Relaxed surfaces of Mo2SeS3 (P21/m)

Miller indices refer to the conventional cell with roughly a = 5.5 Å, b = 3.2 Å, c = 12.6 Å, beta = 90.0°. A slab's termination, or an adsorbate's site, needn't be the most stable one. Unless it was free, the lattice is the bulk crystal's, which may come from another functional.

A (001) slab (4 Mo, 6 S and 2 Se atoms), relaxed in r2SCAN+rVV10:
12
Lattice="3.2052 0 0 0 5.548 0 0 0 24.164" pbc="T T F"
Se 0.801 3.24 7.28
S 2.404 0.464 7.446
Mo 2.404 2.3 8.984
Mo 0.801 5.103 8.986
S 2.404 0.464 10.541
S 0.801 3.24 10.511
S 0.801 5.084 13.623
S 2.404 2.308 13.653
Mo 2.404 0.445 15.178
Mo 0.801 3.248 15.18
S 0.801 5.084 16.718
Se 2.404 2.308 16.884

A (001) slab (4 Mo, 6 S and 2 Se atoms), relaxed in r2SCAN+rVV10:
12
Lattice="3.2052 0 0 0 5.548 0 0 0 24.1743" pbc="T T F"
S 2.404 2.22 7.321
S 0.801 4.995 7.291
Mo 2.404 0.356 8.844
Mo 0.801 3.161 8.847
S 0.801 4.997 10.389
Se 2.404 2.217 10.548
Se 0.801 3.241 13.626
S 2.404 0.461 13.785
Mo 2.404 2.297 15.327
Mo 0.801 5.102 15.33
S 2.404 0.462 16.883
S 0.801 3.238 16.854
